Relaxed structures from a DFT study of randomly placed Si atoms on Ta sites in Ta (Im-3m); 3.0 per 100 lattice sites

They can include metastable forms, forms that only their symmetry keeps from distorting, and reference structures, such as a clean host or a free molecule. Many lattices were held, and may come from another functional. Learned potentials proposed many of the starting structures, and made any amorphous part.

A periodic cell (6 Si and 194 Ta atoms), relaxed in PBEsol with the lattice free:
200
Lattice="-3.2624 -6.5229 -13.0571 3.2427 -13.0642 6.5425 -14.6918 -1.6557 4.9115" pbc="T T T"
Ta -4.894 -8.164 -11.417
Ta -6.551 -9.789 -9.784
Ta -3.277 -9.799 -9.787
Ta -6.546 -6.533 -9.796
Ta -3.263 -6.529 -9.788
Ta -4.92 -11.428 -8.155
Ta -14.665 -8.177 -8.158
Ta -11.47 -8.197 -8.194
Ta -8.197 -8.172 -8.165
Ta -4.906 -8.16 -8.16
Ta -4.906 -4.896 -8.154
Ta -1.637 -14.697 -8.145
Ta -8.191 -11.429 -8.145
Ta -1.639 -11.427 -8.119
Ta -6.557 -16.321 -6.525
Ta -3.274 -16.325 -6.517
Ta -13.054 -13.088 -6.489
Ta -9.795 -13.071 -6.511
Ta -6.562 -13.053 -6.522
Ta -3.294 -13.059 -6.512
Ta -16.325 -9.818 -6.499
Ta -13.052 -9.828 -6.516
Ta -9.819 -9.802 -6.543
Ta -6.561 -9.805 -6.522
Ta -3.287 -9.795 -6.508
Ta -13.051 -6.555 -6.545
Ta -9.804 -6.548 -6.535
Ta -6.552 -6.544 -6.523
Ta -3.268 -6.528 -6.524
Ta -8.168 -17.996 -4.873
Ta -4.914 -17.954 -4.891
Ta -1.639 -17.963 -4.887
Ta -14.697 -14.717 -4.871
Ta -11.419 -14.714 -4.864
Ta -8.177 -14.681 -4.873
Ta -4.922 -14.692 -4.883
Ta -1.661 -14.686 -4.879
Ta -14.703 -11.451 -4.869
Ta -11.413 -11.437 -4.893
Si -8.196 -11.415 -4.899
Ta -4.927 -11.429 -4.896
Ta -1.625 -11.428 -4.88
Ta -14.678 -8.175 -4.897
Ta -11.435 -8.178 -4.898
Ta -8.177 -8.187 -4.89
Ta -4.916 -8.168 -4.889
Ta -1.649 -8.169 -4.89
Ta -8.189 -4.901 -4.904
Ta -4.906 -4.897 -4.886
Ta -1.621 -4.893 -4.884
Ta -9.777 -19.62 -3.265
Ta -6.559 -16.33 -3.259
Ta -0.004 -16.323 -3.253
Ta -9.794 -13.063 -3.254
Ta -6.549 -13.039 -3.263
Ta -9.807 -9.808 -3.253
Ta -9.793 -6.555 -3.254
Ta -13.048 -6.541 -3.269
Ta -6.555 -6.54 -3.263
Ta -3.272 -6.532 -3.253
Ta -6.548 -3.25 -3.26
Ta -3.262 -3.269 -3.263
Ta -6.564 -19.621 -3.248
Ta -13.06 -16.349 -3.238
Ta -9.795 -16.338 -3.241
Ta -3.287 -16.325 -3.249
Ta -13.058 -13.07 -3.242
Ta -3.3 -13.056 -3.237
Ta 0.002 -13.066 -3.249
Ta -16.321 -9.812 -3.236
Ta -13.043 -9.815 -3.234
Ta -6.549 -9.818 -3.249
Ta -3.292 -9.8 -3.246
Ta -16.316 -6.555 -3.247
Ta -14.681 -17.988 -1.604
Ta -11.422 -17.983 -1.606
Ta -8.186 -17.986 -1.624
Ta -4.93 -17.951 -1.61
Ta -14.678 -14.719 -1.595
Ta -11.423 -14.719 -1.6
Ta -8.187 -14.712 -1.633
Ta -4.929 -14.704 -1.617
Ta -1.647 -14.696 -1.625
Ta -11.418 -11.452 -1.603
Ta -14.687 -11.444 -1.604
Ta -8.176 -11.439 -1.619
Ta -4.922 -11.432 -1.613
Ta -1.651 -11.427 -1.62
Ta -14.68 -8.174 -1.602
Ta -11.432 -8.162 -1.588
Ta -8.181 -8.159 -1.622
Ta -4.914 -8.157 -1.608
Ta -1.638 -8.158 -1.626
Ta -14.669 -4.919 -1.608
Ta -11.425 -4.909 -1.628
Ta -8.169 -4.892 -1.61
Ta -4.926 -4.907 -1.638
Ta -1.642 -4.896 -1.623
Ta -1.634 -1.643 -1.635
Ta -13.07 -19.609 0.032
Ta -13.045 -16.352 0.018
Si -9.784 -16.335 0.004
Ta -6.576 -16.327 0.01
Ta -3.285 -16.316 0.017
Ta -0.013 -16.328 0.019
Ta -13.056 -13.083 0.028
Ta -9.788 -13.081 0.015
Ta -6.558 -13.059 0.001
Ta -0.016 -13.065 0.013
Ta -3.297 -13.048 0.02
Ta -13.057 -9.809 0.033
Ta -9.781 -9.805 0.014
Ta -6.551 -9.8 0.012
Ta -3.297 -9.806 0.021
Ta -0.014 -9.789 0.006
Ta -13.061 -6.552 0.029
Ta -9.799 -6.513 0.024
Ta -6.548 -6.531 0.015
Ta -3.28 -6.537 0.008
Ta 0 -6.521 -0.004
Ta -6.563 -3.267 0.022
Ta -3.276 -3.264 0.003
Ta 0.013 -3.289 0.001
Ta -9.75 -3.233 0.012
Si -8.064 -1.531 1.542
Ta -11.419 -17.974 1.641
Ta -8.187 -17.972 1.636
Ta -11.416 -14.726 1.65
Ta -8.173 -14.708 1.641
Ta -4.939 -14.683 1.63
Ta -1.656 -14.692 1.648
Ta 1.619 -14.691 1.645
Si -4.954 -11.435 1.639
Ta -1.654 -11.429 1.639
Ta -4.928 -8.165 1.638
Ta -1.663 -8.169 1.642
Ta -11.398 -4.887 1.628
Ta -4.933 -4.878 1.626
Ta -1.65 -4.901 1.638
Ta -4.927 -1.626 1.618
Ta -11.442 -11.45 1.657
Ta -14.696 -11.44 1.667
Ta -8.154 -11.446 1.655
Ta -14.691 -8.173 1.673
Ta -11.424 -8.165 1.659
Ta -8.188 -8.154 1.659
Ta -14.669 -4.92 1.665
Ta -8.217 -4.875 1.684
Ta -13.056 -16.353 3.295
Ta -9.798 -16.345 3.285
Ta -6.549 -16.321 3.279
Ta -13.071 -13.093 3.3
Ta -9.783 -13.083 3.284
Ta -6.534 -13.062 3.295
Ta -3.305 -13.054 3.264
Ta -0.022 -13.066 3.265
Ta -13.066 -9.813 3.285
Ta -9.8 -9.821 3.283
Ta -6.553 -9.799 3.279
Ta -3.297 -9.8 3.258
Ta -0.02 -9.798 3.27
Si -13.018 -6.52 3.253
Ta -9.858 -6.503 3.297
Ta -6.546 -6.52 3.281
Ta -3.294 -6.535 3.278
Ta -0.013 -6.539 3.263
Ta -13.002 -3.34 3.299
Ta -6.564 -3.252 3.251
Si -9.937 -3.434 3.427
Ta -11.418 -14.724 4.913
Ta -8.166 -14.719 4.937
Ta -4.907 -14.684 4.923
Ta -1.65 -14.703 4.905
Ta -11.429 -11.447 4.918
Ta -8.176 -11.44 4.913
Ta -4.918 -11.427 4.892
Ta -1.637 -11.413 4.884
Ta 1.635 -11.445 4.905
Ta -11.447 -8.175 4.914
Ta -8.203 -8.161 4.91
Ta -4.923 -8.169 4.902
Ta -1.639 -8.167 4.904
Ta -8.175 -4.91 4.893
Ta -14.661 -1.682 4.906
Ta -11.484 -4.981 4.994
Ta -0.016 -13.067 6.539
Ta -3.259 -13.026 6.49
Ta -13.067 -9.827 6.548
Ta -6.541 -9.815 6.526
Ta -9.779 -16.344 6.583
Ta -13.041 -13.096 6.553
Ta -9.786 -13.085 6.557
Ta -6.546 -13.089 6.558
Ta -9.789 -9.829 6.565
Ta -13.089 -6.58 6.585
Ta -8.128 -14.762 8.229
Ta -11.413 -14.745 8.203
Ta -11.42 -11.467 8.186
Ta -8.156 -11.467 8.193
Ta -9.785 -13.102 9.81

A periodic cell (6 Si and 194 Ta atoms), relaxed in PBEsol with the lattice free:
200
Lattice="0.0084 -6.5316 -13.0564 -13.0654 -6.52 3.2667 -6.542 13.0636 -6.524" pbc="T T T"
Ta -8.153 4.906 -17.943
Ta -13.09 0.009 -16.291
Ta -9.788 0.001 -16.298
Ta -6.514 -0.009 -16.298
Ta -13.062 3.277 -16.306
Ta -9.796 3.269 -16.311
Ta -6.534 3.251 -16.313
Si -6.544 6.539 -16.297
Si -4.917 -1.661 -14.694
Ta -17.988 -1.617 -14.65
Ta -14.717 -1.634 -14.674
Ta -11.432 -1.629 -14.667
Ta -8.151 -1.638 -14.688
Ta -17.973 1.631 -14.679
Ta -14.708 1.63 -14.67
Ta -11.424 1.633 -14.673
Ta -8.16 1.636 -14.692
Ta -4.896 1.636 -14.687
Ta -11.42 4.9 -14.677
Ta -8.162 4.894 -14.689
Ta -3.261 -6.509 -13.055
Ta -16.335 -3.267 -13.052
Ta -13.065 -3.26 -13.056
Ta -6.539 -3.262 -13.058
Ta -3.271 -3.247 -13.076
Ta -6.519 -0.002 -13.069
Ta -3.266 -0.015 -13.072
Ta -9.799 6.527 -13.052
Ta -6.542 6.524 -13.063
Ta -6.539 9.786 -13.057
Ta -9.788 -3.257 -13.039
Ta -16.339 0.005 -13.043
Ta -13.05 0.01 -13.043
Ta -9.781 -0.003 -13.035
Ta -9.793 3.248 -13.029
Ta -16.337 3.27 -13.044
Ta -13.057 3.269 -13.038
Ta -6.536 3.258 -13.043
Ta -4.892 -1.648 -11.457
Ta -4.881 -8.153 -11.425
Ta -14.694 -8.149 -11.428
Ta -11.413 -8.136 -11.424
Ta -8.164 -8.143 -11.422
Ta -14.689 -4.886 -11.411
Ta -11.428 -4.88 -11.42
Ta -8.18 -4.891 -11.414
Ta -4.894 -4.895 -11.422
Ta -1.613 -4.916 -11.413
Ta -17.97 -1.609 -11.423
Ta -14.696 -1.622 -11.407
Ta -11.423 -1.645 -11.411
Ta -8.165 -1.648 -11.413
Ta -17.968 1.632 -11.418
Ta -14.7 1.632 -11.415
Ta -11.413 1.627 -11.385
Ta -8.155 1.62 -11.388
Ta -4.889 1.628 -11.432
Ta -14.698 4.897 -11.404
Ta -11.434 4.9 -11.401
Ta -8.166 4.89 -11.402
Ta -4.905 4.898 -11.447
Ta -8.17 8.152 -11.418
Ta -13.066 -9.786 -9.792
Ta -9.787 -9.796 -9.791
Ta -13.064 -6.518 -9.795
Ta -9.797 -6.509 -9.79
Ta -6.538 -6.521 -9.79
Ta -3.248 -6.533 -9.79
Ta -16.338 -3.27 -9.785
Si -9.788 -3.262 -9.768
Ta -6.532 -3.264 -9.798
Ta -3.245 -3.271 -9.806
Ta -13.051 -3.249 -9.785
Ta -16.327 0.015 -9.77
Ta -13.048 0.008 -9.773
Ta -9.802 0.03 -9.772
Ta -6.494 -0.042 -9.847
Ta -3.261 -0.003 -9.812
Ta -9.758 3.243 -9.753
Ta -16.325 3.274 -9.761
Ta -13.048 3.257 -9.755
Ta -6.542 3.272 -9.775
Ta -3.273 3.278 -9.789
Ta -13.081 6.543 -9.79
Ta -9.805 6.501 -9.767
Ta -6.53 6.521 -9.77
Ta -6.537 9.788 -9.778
Si -8.046 1.525 -8.271
Ta -14.683 -8.161 -8.164
Ta -11.427 -8.156 -8.159
Ta -8.165 -8.148 -8.154
Ta -14.682 -4.874 -8.157
Ta -11.43 -4.88 -8.162
Ta -8.165 -4.896 -8.167
Ta -4.89 -4.895 -8.167
Ta -1.626 -4.908 -8.161
Ta -14.686 -1.616 -8.154
Ta -11.397 -1.611 -8.173
Ta -8.145 -1.615 -8.176
Ta -4.901 -1.636 -8.159
Ta -1.626 -1.642 -8.172
Ta -17.98 1.633 -8.152
Ta -4.921 1.624 -8.178
Ta -17.982 4.914 -8.166
Ta -11.408 4.881 -8.155
Ta -4.917 4.889 -8.164
Ta -4.906 8.151 -8.151
Ta -14.694 1.649 -8.124
Ta -11.398 1.668 -8.117
Ta -14.696 4.896 -8.146
Ta -8.19 4.873 -8.115
Ta -11.435 8.153 -8.143
Ta -8.192 8.152 -8.139
Ta -9.782 -3.243 -6.561
Ta -9.768 0.046 -6.564
Ta -6.551 3.247 -6.552
Ta -13.056 -9.802 -6.529
Ta -13.065 -6.515 -6.523
Ta -9.794 -6.522 -6.531
Ta -6.512 -6.542 -6.515
Ta -3.268 -3.262 -6.52
Ta -13.058 -3.231 -6.531
Ta -6.531 -3.249 -6.541
Ta -16.338 0.008 -6.523
Ta -6.541 0.036 -6.522
Ta -3.28 0.005 -6.541
Ta -13.06 0.051 -6.509
Ta -16.358 3.265 -6.514
Ta -13.059 3.281 -6.5
Ta -3.275 3.275 -6.531
Ta -16.341 6.531 -6.516
Ta -13.084 6.526 -6.515
Ta -9.818 6.505 -6.504
Ta -6.535 6.509 -6.512
Ta -9.811 9.804 -6.525
Ta -6.535 9.792 -6.521
Si -9.906 3.385 -6.41
Ta -11.421 -8.169 -4.899
Ta -14.689 -4.891 -4.898
Ta -11.423 -4.87 -4.915
Ta -8.163 -4.879 -4.915
Ta -4.895 -4.9 -4.892
Ta -14.702 -1.599 -4.899
Ta -11.429 -1.598 -4.91
Ta -8.172 -1.599 -4.925
Ta -4.889 -1.633 -4.891
Ta -1.637 -1.633 -4.894
Si -14.733 1.642 -4.911
Ta -11.405 1.635 -4.907
Ta -4.924 1.645 -4.914
Ta -8.19 1.676 -4.939
Ta -17.978 4.901 -4.88
Ta -14.716 4.891 -4.891
Ta -8.16 4.886 -4.908
Ta -4.921 4.894 -4.877
Ta -14.709 8.188 -4.886
Ta -11.438 8.161 -4.882
Ta -8.181 8.165 -4.897
Ta -4.913 8.165 -4.886
Ta -11.479 4.933 -4.843
Ta -13.059 -6.519 -3.266
Ta -9.789 -6.523 -3.266
Ta -6.539 -3.254 -3.273
Ta -3.262 -3.263 -3.259
Ta -13.065 -3.23 -3.279
Ta -9.799 -3.243 -3.263
Ta -16.35 0.006 -3.255
Ta -13.087 0.026 -3.278
Ta -9.804 0.027 -3.294
Ta -6.539 0.021 -3.275
Ta -3.275 0.026 -3.264
Ta -16.34 3.253 -3.268
Ta -13.102 3.254 -3.268
Ta -9.812 3.285 -3.298
Ta -6.547 3.274 -3.289
Ta -3.277 3.279 -3.266
Ta -16.352 6.526 -3.257
Ta -3.281 6.52 -3.263
Ta -14.7 -4.882 -1.646
Ta -11.433 -4.878 -1.632
Ta -8.162 -4.889 -1.63
Ta -14.704 -1.612 -1.636
Ta -11.431 -1.613 -1.633
Ta -8.169 -1.605 -1.646
Ta -4.91 -1.625 -1.637
Ta -1.631 -1.628 -1.621
Ta -14.71 1.644 -1.638
Ta -11.438 1.649 -1.644
Ta -1.637 1.642 -1.631
Ta -8.184 1.654 -1.635
Ta -4.909 1.665 -1.638
Ta -13.069 -6.516 -0.013
Ta -6.534 -3.252 0.005
Ta -13.075 -3.245 0.005
Ta -9.802 -3.247 -0.001
Ta -13.086 0.016 -0.018
Ta -9.806 0.024 -0.005
Ta -6.527 0.02 -0.017
Ta -0.001 -0.001 0.002
Ta -11.439 -4.888 1.644

A periodic cell (6 Si and 194 Ta atoms), relaxed in PBEsol with the lattice free:
200
Lattice="0.0014 -6.509 13.0563 -0.0003 -13.069 -6.5535 16.3288 -0.0004 0.0015" pbc="T T T"
Ta 6.507 -13.084 -6.516
Ta 9.778 -13.079 -6.515
Ta 13.088 -13.039 -6.533
Ta 8.154 -11.468 -4.899
Ta 1.644 -11.433 -4.913
Ta 4.892 -11.426 -4.922
Ta 11.417 -11.441 -4.909
Ta 14.694 -11.436 -4.903
Ta 0.015 -13.072 -3.289
Ta 3.303 -13.097 -3.3
Ta 6.536 -13.079 -3.315
Ta 9.743 -13.094 -3.263
Ta 13.029 -13.077 -3.276
Ta 0.008 -9.795 -3.284
Ta 3.266 -9.809 -3.284
Ta 6.521 -9.793 -3.28
Ta 9.772 -9.799 -3.281
Ta 13.042 -9.798 -3.28
Ta 1.636 -14.701 -1.667
Ta 4.953 -14.694 -1.683
Ta 11.384 -14.737 -1.693
Ta 14.685 -14.704 -1.665
Ta 11.404 -11.457 -1.657
Ta 1.634 -11.416 -1.653
Ta 4.896 -11.418 -1.665
Ta 14.693 -11.441 -1.656
Ta 11.418 -8.161 -1.651
Ta 14.7 -8.159 -1.658
Ta 1.65 -8.147 -1.666
Ta 4.877 -8.145 -1.656
Ta 8.147 -8.126 -1.662
Ta 1.64 -4.909 -1.656
Ta 4.933 -4.887 -1.658
Ta 8.196 -4.871 -1.67
Ta 11.409 -4.898 -1.652
Si 8.041 -14.588 -1.574
Ta 8.146 -11.439 -1.639
Ta 14.696 -4.894 -1.647
Ta 9.761 -16.294 -0.032
Ta 0.001 -13.065 -0.033
Ta 3.278 -13.067 -0.044
Ta 9.788 -13.086 -0.045
Ta 13.042 -13.062 -0.02
Ta 6.484 -13.024 0.002
Ta 3.269 -9.78 -0.027
Ta 6.537 -9.79 -0.02
Ta 9.783 -9.802 -0.03
Ta 13.047 -9.799 -0.026
Ta 16.325 -9.8 -0.012
Ta 13.089 -6.559 -0.03
Ta 0.01 -6.524 -0.019
Ta 3.281 -6.497 -0.023
Ta 6.521 -6.515 -0.029
Ta 9.792 -6.52 -0.043
Ta 0.012 -3.254 0.004
Ta 3.291 -3.262 -0.005
Ta 9.811 -3.26 0.008
Ta 13.071 -3.266 -0.004
Ta 6.566 -3.249 0.011
Ta 0.025 -0.007 0.007
Ta 3.289 -0.035 0.015
Ta 1.637 -14.691 1.601
Ta 4.899 -14.695 1.621
Ta 8.146 -14.684 1.593
Ta 11.409 -14.696 1.589
Ta 14.683 -14.695 1.599
Ta 1.634 -11.422 1.607
Ta 4.879 -11.403 1.631
Ta 8.154 -11.421 1.602
Ta 11.421 -11.421 1.622
Ta 14.692 -11.433 1.611
Ta 1.644 -8.15 1.605
Ta 11.418 -8.161 1.614
Ta 14.696 -8.162 1.616
Ta 4.912 -8.147 1.604
Ta 8.167 -8.137 1.611
Ta 1.653 -4.892 1.614
Ta 4.927 -4.858 1.614
Ta 8.168 -4.873 1.633
Ta 11.471 -4.939 1.566
Ta 14.703 -4.894 1.621
Ta 1.661 -1.636 1.632
Ta 14.679 -1.634 1.643
Si 4.937 -1.692 1.662
Ta 8.175 -1.66 1.655
Ta 11.421 -1.629 1.656
Si 9.897 -3.376 3.125
Ta 0.006 -16.321 3.24
Ta 3.269 -16.327 3.242
Ta 6.536 -16.328 3.235
Ta 9.78 -16.304 3.243
Ta 13.053 -16.316 3.234
Ta 3.261 -13.055 3.232
Ta 6.528 -13.057 3.25
Ta 9.787 -13.056 3.246
Ta 13.038 -13.055 3.247
Ta 16.321 -13.053 3.246
Ta 0.008 -6.522 3.249
Ta 6.553 -6.494 3.25
Ta 9.812 -6.501 3.24
Ta 0.005 -9.786 3.253
Ta 3.265 -9.779 3.25
Ta 6.535 -9.781 3.259
Ta 9.784 -9.808 3.254
Ta 13.053 -9.794 3.259
Ta 3.288 -6.497 3.262
Ta 13.061 -6.534 3.254
Ta 0.031 -3.262 3.256
Ta 3.288 -3.252 3.263
Ta 6.577 -3.255 3.302
Ta 13.033 -3.276 3.25
Ta 4.915 -17.969 4.883
Ta 8.168 -17.963 4.875
Ta 11.414 -17.952 4.883
Ta 1.642 -17.946 4.871
Ta 14.704 -17.945 4.881
Ta 1.633 -14.679 4.891
Ta 4.876 -14.703 4.876
Ta 8.154 -14.694 4.895
Ta 11.423 -14.692 4.874
Ta 14.693 -14.674 4.882
Ta 1.637 -11.42 4.897
Ta 4.894 -11.416 4.893
Ta 8.149 -11.43 4.899
Ta 11.408 -11.416 4.9
Ta 14.684 -11.417 4.896
Ta 8.172 -8.154 4.895
Ta 14.692 -8.158 4.898
Ta 1.643 -8.149 4.891
Ta 4.909 -8.137 4.879
Ta 11.422 -8.139 4.887
Ta 1.641 -4.894 4.897
Ta 4.943 -4.883 4.89
Ta 8.221 -4.874 4.872
Ta 11.4 -4.869 4.901
Ta 14.677 -4.885 4.882
Ta 3.271 -16.322 6.521
Ta 6.537 -16.335 6.518
Ta 9.783 -16.308 6.524
Ta 13.048 -16.301 6.522
Ta 16.327 -16.318 6.507
Ta 6.497 -13.087 6.487
Ta 3.267 -13.034 6.535
Ta 9.796 -13.028 6.539
Ta 13.04 -13.047 6.516
Ta 16.322 -13.041 6.526
Ta 3.285 -9.784 6.526
Ta 6.573 -9.77 6.527
Ta 9.763 -9.81 6.529
Ta 13.032 -9.786 6.537
Ta 16.314 -9.774 6.522
Ta 0.003 -6.523 6.525
Ta 3.289 -6.525 6.525
Ta 6.543 -6.521 6.527
Ta 9.786 -6.517 6.522
Ta 13.065 -6.519 6.525
Ta 0 -3.259 6.518
Ta 3.294 -3.256 6.506
Ta 6.554 -3.267 6.502
Ta 13.034 -3.257 6.517
Ta 8.135 -14.661 8.145
Si 8.06 -11.514 8.051
Ta 4.931 -11.418 8.132
Ta 11.398 -8.163 8.145
Ta 1.648 -14.669 8.159
Ta 4.879 -14.655 8.164
Ta 11.405 -14.655 8.153
Ta 14.697 -14.668 8.151
Ta 1.627 -11.411 8.155
Ta 11.379 -11.368 8.187
Ta 14.689 -11.406 8.161
Ta 1.654 -8.169 8.168
Ta 4.94 -8.172 8.153
Ta 8.204 -8.172 8.188
Ta 14.674 -8.152 8.168
Ta 1.646 -4.891 8.156
Ta 4.908 -4.906 8.171
Ta 8.172 -4.889 8.156
Ta 11.421 -4.901 8.159
Ta 14.691 -4.883 8.151
Ta 9.768 -13.015 9.75
Ta 0.002 -13.037 9.777
Si 3.286 -12.986 9.768
Ta 6.547 -13.019 9.79
Ta 13.021 -13.03 9.772
Ta 0.017 -9.781 9.788
Ta 3.29 -9.808 9.787
Ta 6.574 -9.805 9.766
Ta 13.03 -9.762 9.803
Ta 0.008 -6.52 9.796
Ta 3.288 -6.522 9.802
Ta 6.55 -6.545 9.803
Ta 9.809 -6.541 9.811
Ta 13.059 -6.506 9.795
Si 9.907 -9.649 9.92
Ta 1.656 -8.165 11.418
Ta 4.923 -8.162 11.434
Ta 8.164 -8.165 11.426
Ta 14.701 -8.143 11.426
Ta 11.466 -8.094 11.492
